Relaxed structures: Fd-3m ZnRh2O4(111) on P63/mmc MoSe2(0001)

2 cells of ZnRh2O4(111) on 6 of MoSe2(0001), with [1-10] along [1-100]; the film is strained by −4.7% and −4.7% in the plane and +4.8% along its normal. The learned potential PET-MAD placed the film on the substrate, for up to three pairs of terminations. DFT then relaxed up to 6 Å on each side of the interface, with the rest of the substrate held and the rest of the film rigid, and the same atoms of each slab alone.

The strained slab of Fd-3m ZnRh2O4(111) alone (80 O, 40 Rh and 20 Zn atoms), relaxed in r2SCAN+rVV10:
140
Lattice="0 5.733 0 -9.9299 0 0 0 0 40.32" pbc="T T F"
Rh -6.679 3.838 7.233
Zn -4.878 0.971 8.357
Zn -0.048 3.838 8.384
O -5.849 2.53 8.59
O -8.101 3.838 8.596
O -5.849 5.146 8.59
O -3.115 0.972 8.677
O -0.86 2.257 8.658
O -3.283 3.838 8.744
O -0.86 5.419 8.657
O -8.24 0.971 8.75
Rh -9.903 0.971 9.829
Rh -2.434 2.409 9.826
Rh -4.93 3.838 9.85
Rh -2.434 5.267 9.826
Rh -7.43 2.401 9.863
Rh -7.429 5.275 9.862
O -6.591 3.837 11.049
O -6.717 0.971 11.101
O -1.624 0.971 11.052
O -9.003 2.306 11.122
O -4.054 2.515 11.104
O -1.728 3.838 11.126
O -4.054 5.16 11.105
O -9.002 5.369 11.121
Zn -4.925 0.971 11.902
Zn -9.896 3.838 11.908
Rh -8.246 0.971 12.446
Rh -3.274 3.838 12.438
Zn -1.621 0.97 12.979
Zn -6.585 3.837 12.987
O -9.774 0.974 13.778
O -7.482 2.304 13.775
O -2.51 2.507 13.775
O -4.809 3.84 13.778
O -2.517 5.17 13.775
O -7.474 5.374 13.775
O -4.934 0.975 13.861
O -9.899 3.841 13.861
Rh -6.588 0.975 15.014
Rh -9.073 2.407 15.015
Rh -4.104 2.405 15.016
Rh -1.623 3.841 15.014
Rh -9.069 5.271 15.016
Rh -4.108 5.273 15.015
O -8.244 0.974 16.168
O -3.279 3.84 16.168
O -3.405 0.971 16.259
O -5.701 2.306 16.256
O -0.734 2.51 16.256
O -8.37 3.837 16.259
O -0.736 5.173 16.256
O -5.699 5.377 16.256
Zn -1.627 0.974 17.033
Zn -6.592 3.841 17.033
Rh -4.935 0.973 17.589
Rh -9.9 3.84 17.589
Zn -8.239 0.971 18.142
Zn -3.275 3.837 18.142
O -6.464 0.974 18.924
O -4.172 2.304 18.921
O -9.13 2.507 18.922
O -1.499 3.84 18.924
O -9.137 5.17 18.921
O -4.165 5.374 18.922
O -1.624 0.975 19.007
O -6.589 3.841 19.007
Rh -3.278 0.975 20.16
Rh -5.763 2.407 20.161
Rh -0.794 2.405 20.162
Rh -8.243 3.841 20.16
Rh -5.759 5.271 20.162
Rh -0.798 5.273 20.161
O -4.934 0.974 21.314
O -9.899 3.84 21.314
O -0.095 0.971 21.405
O -2.391 2.306 21.402
O -7.354 2.51 21.402
O -5.06 3.837 21.405
O -7.356 5.173 21.402
O -2.389 5.377 21.402
Zn -8.247 0.974 22.179
Zn -3.282 3.841 22.179
Rh -1.625 0.973 22.735
Rh -6.59 3.84 22.735
Zn -4.93 0.971 23.288
Zn -9.895 3.837 23.288
O -3.154 0.974 24.07
O -0.862 2.304 24.067
O -5.819 2.507 24.067
O -8.119 3.84 24.07
O -5.827 5.17 24.067
O -0.855 5.374 24.067
O -8.244 0.975 24.153
O -3.279 3.841 24.153
Rh -9.898 0.975 25.306
Rh -7.414 2.405 25.308
Rh -2.453 2.407 25.307
Rh -4.933 3.841 25.306
Rh -7.418 5.273 25.307
Rh -2.449 5.271 25.308
O -1.624 0.974 26.46
O -9.011 2.306 26.548
O -4.044 2.51 26.548
O -6.589 3.84 26.46
O -4.046 5.173 26.548
O -9.009 5.377 26.548
O -6.715 0.971 26.551
O -1.75 3.837 26.551
Zn -4.937 0.974 27.325
Zn -9.902 3.841 27.325
Rh -8.248 0.974 27.885
Rh -3.28 3.841 27.879
Zn -1.622 0.973 28.425
Zn -6.596 3.839 28.426
O -9.789 0.976 29.192
O -7.464 2.292 29.208
O -2.529 2.504 29.195
O -4.808 3.842 29.218
O -2.531 5.177 29.195
O -7.463 5.387 29.208
O -4.934 0.974 29.262
O -9.9 3.841 29.261
Rh -4.098 2.407 30.448
Rh -6.595 0.972 30.458
Rh -9.082 2.407 30.479
Rh -1.619 3.839 30.468
Rh -9.083 5.274 30.477
Rh -4.098 5.274 30.451
O -3.289 3.84 31.54
O -8.233 0.974 31.557
O -3.419 0.976 31.702
O -5.674 2.279 31.717
O -0.725 2.566 31.66
O -8.428 3.842 31.67
O -0.725 5.114 31.66
O -5.674 5.4 31.717
Zn -1.539 0.973 31.897
Zn -6.659 3.838 31.967
Rh -4.893 0.971 33.056
